Relaxed surfaces of TlGeAsO6 (P2/m)

Miller indices refer to the conventional cell with roughly a = 4.9 Å, b = 8.5 Å, c = 4.7 Å, beta = 90.2°. A slab's termination, or an adsorbate's site, needn't be the most stable one. Unless it was free, the lattice is the bulk crystal's, which may come from another functional.

A (021) slab (8 As, 8 Ge, 48 O and 8 Tl atoms), relaxed in r2SCAN+rVV10:
72
Lattice="4.908 0 0 0.0348 12.7282 0 0 0 26.1252" pbc="T T F"
O 3.858 0.02 7.226
O 1.6 6.465 7.252
O 2.916 10.301 7.286
O 0.809 3.769 7.395
O 1.519 0.667 7.862
O 4.08 7.292 7.942
As 2.537 11.849 7.924
Ge 0.325 5.381 7.968
Tl 2.441 2.851 8.334
Tl 4.71 9.339 8.278
O 3.528 5.026 8.447
O 0.886 11.219 8.531
Ge 4.859 0.182 8.745
As 2.596 6.641 8.716
O 4.21 1.933 9.14
O 1.872 8.275 9.188
O 1.162 5.664 9.53
O 3.34 11.985 9.491
O 1.522 3.002 10.424
O 3.975 9.32 10.39
O 0.621 0.4 10.488
O 3.209 6.79 10.476
Ge 4.873 2.072 10.919
As 2.475 8.452 10.92
O 3.933 3.702 11.204
O 1.579 10.016 11.166
Tl 4.922 5.743 11.501
Tl 2.424 12.1 11.538
O 0.982 7.763 11.7
O 3.315 1.455 11.774
As 2.424 3.021 11.99
Ge 4.931 9.397 12.01
O 1.835 4.726 12.403
O 4.286 11.118 12.374
O 3.374 8.443 12.52
O 0.91 2.177 12.577
O 3.98 5.752 13.548
O 1.551 12.214 13.606
O 3.056 3.203 13.723
O 0.639 9.54 13.751
As 2.466 4.909 14.135
Ge 4.903 11.261 14.115
O 3.908 0.167 14.426
O 1.575 6.474 14.351
Tl 4.877 2.186 14.625
Tl 2.502 8.558 14.588
O 0.958 4.227 14.921
O 3.346 10.642 14.959
Ge 0.017 5.857 15.206
As 2.45 12.206 15.206
O 1.682 1.139 15.649
O 4.27 7.529 15.637
O 3.368 4.927 15.701
O 0.95 11.337 15.735
O 3.729 2.266 16.595
O 1.585 8.672 16.634
O 3.053 12.382 16.937
O 0.681 5.996 16.986
As 2.294 1.289 17.409
Ge 0.031 7.747 17.38
O 4.04 9.439 17.594
O 1.363 2.903 17.678
Tl 2.45 5.079 17.791
Tl 0.216 11.318 17.848
O 0.81 0.637 18.184
Ge 4.566 2.548 18.157
As 2.389 8.809 18.202
O 3.372 7.263 18.263
O 4.082 4.16 18.73
O 2.009 10.356 18.839
O 3.29 1.464 18.874
O 1.032 7.91 18.899

A (11-1) slab (8 As, 8 Ge, 48 O and 8 Tl atoms), relaxed in r2SCAN+rVV10:
72
Lattice="6.799 0 0 -3.2687 9.1868 0 0 0 26.0809" pbc="T T F"
O 0.289 0.817 7.233
O 2.07 5.575 7.211
O 3.033 0.713 7.322
O 4.733 5.508 7.359
Ge 1.713 1.776 7.895
O 0.449 3.36 7.872
O 2.284 7.972 7.931
As 3.418 6.429 7.972
Tl 5.048 3.443 8.268
Tl -0.008 8.029 8.303
O 2.803 3.18 8.382
O -2.281 7.762 8.555
As 6.608 0.055 8.748
Ge 1.544 4.604 8.674
O 5.268 1.243 9.116
O 0.209 5.916 9.159
O 1.196 1.075 9.495
O 2.975 5.719 9.503
O -1.524 4.29 10.346
O 0.222 8.775 10.41
O 1.146 4.13 10.47
O 2.938 8.674 10.458
Ge 4.877 0.764 10.905
As -0.141 5.342 10.872
O 3.694 2.195 11.154
O -1.284 6.774 11.177
Tl 1.474 2.071 11.499
Tl 3.26 6.704 11.518
O 6.053 1.951 11.721
O 1.002 6.537 11.703
Ge 4.882 3.386 11.955
As -0.14 7.983 11.994
O -1.502 9.128 12.343
O 3.504 4.628 12.393
O -0.505 4.546 12.485
O 1.234 9.046 12.545
O 1.773 3 13.536
O 3.512 7.5 13.596
O 4.509 2.919 13.738
O -0.497 7.419 13.688
As 3.147 4.064 14.087
Ge -1.875 8.661 14.125
O 0.222 0.908 14.36
O 2.005 5.51 14.378
Tl 4.802 0.789 14.582
Tl -0.252 5.342 14.563
O 2.582 0.665 14.927
O 4.291 5.272 14.904
Ge 1.398 2.096 15.176
As 3.148 6.705 15.209
O 0.069 3.373 15.623
O 1.861 7.916 15.611
O 2.785 3.272 15.671
O -2.268 7.756 15.735
O 5.08 1.785 16.586
O 0.032 6.328 16.578
O 2.798 6.131 16.922
O 1.008 1.616 16.965
As -0.333 2.805 17.333
Ge 1.463 7.442 17.406
O -1.511 4.284 17.526
O 0.204 8.866 17.698
Tl 3.015 4.017 17.778
Tl -2.041 8.604 17.813
O 0.723 4.075 18.15
As -0.411 5.617 18.109
Ge 4.562 1.084 18.186
O 2.558 8.687 18.209
O -1.726 6.539 18.722
O 5.987 2.042 18.848
O 3.243 2.146 18.759
O 0.937 6.472 18.87

A (111) slab (8 As, 8 Ge, 48 O and 8 Tl atoms), relaxed in r2SCAN+rVV10:
72
Lattice="6.8241 0 0 3.2817 9.1821 0 0 0 26.086" pbc="T T F"
O 2.173 2.476 7.217
O 7.188 7.099 7.241
O 5.211 5.342 7.341
O 6.848 0.723 7.367
O 3.682 0.493 7.93
Ge 1.706 0.889 7.938
O 1.885 5.165 7.882
As 6.822 5.478 7.949
Tl 5.415 1.968 8.342
Tl 3.598 6.627 8.267
O 6.893 3.781 8.506
O 5.126 8.276 8.467
Ge 1.964 3.449 8.711
As 6.988 8.089 8.73
O 8.783 8.014 9.127
O 3.832 3.472 9.162
O 1.617 1.728 9.541
O 6.673 6.323 9.482
O 5.74 1.254 10.411
O 3.982 5.846 10.365
O 1.941 4.168 10.48
O 6.899 8.681 10.457
As 3.719 4.085 10.878
Ge 8.729 8.683 10.921
O 5.508 3.855 11.176
O 3.755 8.352 11.155
Tl 2.043 0.834 11.499
Tl 7.128 5.384 11.512
O 3.619 2.492 11.731
O 8.71 6.963 11.708
Ge 5.452 2.133 12.009
As 3.693 6.741 11.963
O 5.487 6.739 12.322
O 7.292 2.241 12.415
O 3.42 4.985 12.488
O 5.174 0.364 12.577
O 2.433 0.021 13.509
O 7.468 4.582 13.598
O 3.596 7.325 13.671
O 5.401 2.828 13.764
As 7.195 2.826 14.123
Ge 5.436 7.434 14.077
O 2.178 2.604 14.378
O 7.269 7.075 14.355
Tl 3.759 4.183 14.574
Tl 8.845 8.733 14.587
O 7.133 1.215 14.931
O 5.38 5.712 14.91
Ge 2.159 0.884 15.165
As 7.169 5.482 15.208
O 3.989 0.886 15.629
O 2.122 5.399 15.606
O 6.906 3.721 15.721
O 5.148 8.313 15.675
O 9.271 7.839 16.545
O 4.215 3.244 16.604
O 7.056 6.095 16.924
O 2.105 1.553 16.959
As 3.9 1.478 17.356
Ge 8.924 6.118 17.375
O 5.762 1.291 17.619
O 3.995 5.786 17.58
Tl 5.473 7.599 17.744
Tl 7.29 2.94 17.819
As 4.066 4.089 18.137
Ge 9.182 8.678 18.148
O 2.179 4.402 18.204
O 7.206 9.073 18.156
O 5.677 4.225 18.745
O 4.04 8.844 18.719
O 3.7 2.468 18.845
O 8.715 7.091 18.869

A (010) slab (8 As, 8 Ge, 48 O and 8 Tl atoms), relaxed in r2SCAN+rVV10:
72
Lattice="4.908 0 0 0.0348 9.4465 0 0 0 31.4612" pbc="T T F"
O 1.689 3.435 7.215
O 3.254 6.012 7.215
Tl 0.017 4.723 7.451
O 0.828 1.435 8.721
As 2.14 2.591 8.724
O 3.766 3.305 8.7
O 1.177 6.141 8.7
As 2.803 6.856 8.724
O 4.115 8.012 8.721
O 3.139 1.362 9.788
O 1.804 8.084 9.788
O 1.325 3.543 9.931
O 3.618 5.903 9.931
Ge 4.727 2.263 10.042
Ge 0.216 7.184 10.042
Tl 2.454 0 11.425
O 0.55 1.294 11.457
O 4.143 3.334 11.469
O 0.8 6.113 11.469
O 4.393 8.152 11.457
Tl 2.471 4.723 11.581
Ge 4.859 2.321 12.875
Ge 0.084 7.125 12.875
O 3.295 1.292 13.116
O 1.503 3.362 13.116
O 3.439 6.084 13.116
O 1.648 8.155 13.116
O 0.899 1.333 14.208
O 3.923 3.365 14.154
O 1.02 6.081 14.154
O 4.044 8.114 14.208
As 2.415 2.335 14.305
As 2.528 7.111 14.305
O 3.076 1.353 15.733
O 1.849 3.37 15.728
Tl 0.017 4.723 15.666
O 3.094 6.077 15.728
O 1.867 8.093 15.733
Tl 0 0 15.795
As 2.511 2.388 17.156
As 2.432 7.059 17.156
O 1.002 1.358 17.308
O 4.026 3.391 17.253
O 0.917 6.056 17.253
O 3.94 8.088 17.308
O 3.422 1.361 18.345
O 1.63 3.432 18.345
O 3.312 6.015 18.345
O 1.521 8.085 18.345
Ge 0.066 2.402 18.586
Ge 4.876 7.045 18.586
Tl 2.454 0 19.88
O 0.782 1.389 19.992
O 4.375 3.429 20.004
Tl 2.471 4.723 20.036
O 0.567 6.018 20.004
O 4.16 8.057 19.992
Ge 0.198 2.46 21.419
Ge 4.745 6.986 21.419
O 3.6 1.18 21.53
O 1.342 8.267 21.53
O 1.787 3.361 21.673
O 3.156 6.085 21.673
As 2.785 2.133 22.737
O 4.098 3.288 22.74
O 0.845 6.158 22.74
As 2.158 7.314 22.737
O 1.16 1.418 22.761
O 3.783 8.028 22.761
Tl 0 0 24.01
O 3.237 1.289 24.246
O 1.706 8.158 24.246

A (021) slab (12 As, 12 Ge, 72 O and 12 Tl atoms), relaxed in r2SCAN+rVV10 with the first 36 atoms held:
108
Lattice="4.908 0 0 0.0348 12.7282 0 0 0 32.4563" pbc="T T F"
O 3.959 5.757 13.531
O 1.571 12.196 13.585
O 3.057 3.214 13.741
O 0.648 9.556 13.76
As 2.445 4.923 14.124
Ge 4.917 11.276 14.111
O 1.554 6.493 14.317
O 3.941 0.175 14.398
Tl 4.891 2.212 14.645
Tl 2.454 8.576 14.645
O 0.932 4.249 14.893
O 3.354 10.659 14.974
Ge 4.899 5.876 15.179
As 2.463 12.229 15.167
O 4.26 7.596 15.531
O 1.816 1.21 15.55
O 3.337 4.956 15.706
O 0.949 11.395 15.76
O 3.941 2.251 16.697
O 1.554 8.691 16.751
O 0.63 6.051 16.926
O 3.075 12.437 16.906
As 2.428 1.418 17.29
Ge 4.899 7.77 17.277
O 1.536 2.988 17.483
O 3.959 9.398 17.563
Tl 2.437 5.071 17.811
Tl 4.908 11.435 17.811
O 0.914 0.743 18.059
O 3.337 7.153 18.139
Ge 4.882 2.371 18.345
As 2.445 8.723 18.332
O 4.243 4.09 18.696
O 1.833 10.433 18.716
O 3.319 1.45 18.871
O 0.932 7.89 18.925
O 3.868 0.025 7.218
O 1.608 6.467 7.26
O 2.93 10.301 7.278
O 0.81 3.774 7.4
O 1.53 0.672 7.861
As 2.547 11.85 7.911
Ge 0.325 5.388 7.972
O 4.089 7.285 7.955
Tl 2.444 2.857 8.341
Tl 4.715 9.339 8.285
O 3.53 5.023 8.463
O 0.897 11.222 8.52
Ge 4.87 0.186 8.738
As 2.599 6.64 8.728
O 4.215 1.93 9.146
O 1.876 8.274 9.197
O 1.164 5.66 9.536
O 3.354 11.979 9.478
O 1.53 2.988 10.433
O 3.972 9.322 10.392
O 0.626 0.392 10.487
O 3.206 6.79 10.489
Ge 4.88 2.065 10.928
As 2.475 8.454 10.935
O 3.939 3.692 11.215
O 1.572 10.016 11.168
Tl 4.922 5.741 11.497
Tl 2.437 12.09 11.51
O 0.975 7.766 11.706
O 3.323 1.445 11.785
As 2.431 3.011 12.002
Ge 4.922 9.393 12.015
O 1.832 4.718 12.393
O 4.29 11.116 12.377
O 3.363 8.461 12.533
O 0.918 2.165 12.588
O 1.528 5.186 19.923
O 3.972 11.481 19.868
O 0.6 2.53 20.079
O 3.059 8.928 20.064
Ge 4.876 4.254 20.441
As 2.459 10.636 20.454
O 1.567 12.202 20.672
O 3.915 5.881 20.751
Tl 2.454 1.557 20.946
Tl 4.876 7.906 20.959
O 0.952 9.955 21.241
O 3.319 3.63 21.289
As 2.416 5.193 21.521
Ge 4.918 11.582 21.528
O 4.229 0.526 21.969
O 1.684 6.857 21.967
O 3.36 10.658 22.023
O 0.918 4.324 22.064
O 3.727 7.987 22.92
O 1.536 1.667 22.979
O 3.015 5.373 23.26
O 0.676 11.717 23.311
Ge 4.894 0.733 23.718
As 2.292 7.007 23.728
O 3.994 2.424 23.936
O 1.36 8.623 23.994
Tl 2.446 10.79 24.115
Tl 0.176 4.307 24.171
As 2.343 1.796 24.545
O 0.802 6.362 24.502
Ge 4.566 8.259 24.484
O 3.325 0.246 24.595
O 4.081 9.873 25.057
O 0.988 0.893 25.238
O 1.96 3.345 25.178
O 3.283 7.179 25.196

A (11-1) slab (12 As, 12 Ge, 72 O and 12 Tl atoms), relaxed in r2SCAN+rVV10 with the first 36 atoms held:
108
Lattice="6.799 0 0 -3.2687 9.1868 0 0 0 32.413" pbc="T T F"
O 1.777 2.999 13.532
O 3.521 7.49 13.543
O -0.514 7.433 13.687
O 4.499 2.906 13.766
As 3.138 4.062 14.093
Ge -1.896 8.672 14.099
O 0.19 0.91 14.341
O 1.995 5.503 14.343
Tl 4.772 0.797 14.623
Tl -0.262 5.391 14.623
O 2.556 0.684 14.906
O 4.281 5.278 14.904
Ge 1.373 2.109 15.148
As 3.138 6.719 15.154
O 1.777 7.875 15.481
O -0.01 3.348 15.56
O 2.755 3.291 15.704
O -2.3 7.782 15.715
O 5.046 1.734 16.698
O -0.01 6.225 16.709
O 0.968 1.64 16.932
O 2.755 6.167 16.853
As -0.392 2.797 17.259
Ge 1.373 7.406 17.265
O 5.264 4.237 17.509
O 0.19 8.832 17.507
Tl 3.007 4.125 17.79
Tl -2.027 8.718 17.79
O 0.75 4.013 18.07
O 2.556 8.605 18.072
Ge 4.641 0.844 18.314
As -0.392 5.453 18.32
O -1.753 6.61 18.647
O 3.259 2.083 18.726
O 6.024 2.025 18.87
O 0.968 6.517 18.881
O 0.285 0.814 7.232
O 2.062 5.572 7.21
O 3.031 0.709 7.321
O 4.727 5.501 7.355
Ge 1.712 1.771 7.892
O 0.441 3.357 7.879
O 2.28 7.969 7.931
As 3.414 6.426 7.964
Tl 5.041 3.442 8.282
Tl -0.012 8.026 8.306
O 2.796 3.177 8.385
O -2.285 7.756 8.553
As 6.604 0.053 8.748
Ge 1.533 4.602 8.676
O 5.269 1.245 9.121
O 0.207 5.911 9.169
O 1.197 1.068 9.49
O 2.976 5.709 9.495
O -1.52 4.288 10.362
O 0.227 8.777 10.406
O 1.151 4.132 10.481
O 2.939 8.673 10.457
Ge 4.883 0.764 10.914
As -0.141 5.34 10.891
O 3.704 2.197 11.164
O -1.28 6.777 11.178
Tl 1.483 2.073 11.483
Tl 3.262 6.684 11.488
O 6.063 1.953 11.728
O 1.004 6.54 11.708
Ge 4.894 3.383 11.978
As -0.135 7.989 11.991
O -1.503 9.136 12.327
O 3.512 4.615 12.402
O -0.505 4.556 12.511
O 1.229 9.053 12.55
O 1.517 0.463 19.863
O 3.25 4.96 19.902
O -0.766 4.901 20.011
O 4.248 0.379 20.086
As 2.88 1.527 20.422
Ge -2.149 6.132 20.435
O 1.741 2.975 20.705
O 3.481 7.563 20.685
Tl -0.517 2.831 20.925
Tl 1.262 7.442 20.93
O 4.025 2.738 21.235
O -0.958 7.318 21.249
As 2.886 4.175 21.522
Ge -2.138 8.751 21.499
O 1.595 5.384 21.932
O 2.518 0.739 22.007
O -0.194 0.843 21.956
O 4.265 5.227 22.051
O -0.231 3.807 22.918
O 1.548 8.447 22.923
O 2.538 3.605 23.244
O -2.523 8.271 23.292
As 6.209 0.276 23.665
Ge 1.212 4.914 23.737
O 5.03 1.759 23.86
O -0.051 6.339 24.028
Tl 2.758 1.49 24.107
Tl 4.503 6.073 24.131
As -0.668 3.09 24.449
O 0.465 1.547 24.482
O 2.305 6.158 24.534
Ge 1.033 7.745 24.521
O 4.817 4.014 25.058
O -0.285 8.807 25.092
O 0.684 3.943 25.203
O 2.46 8.701 25.181
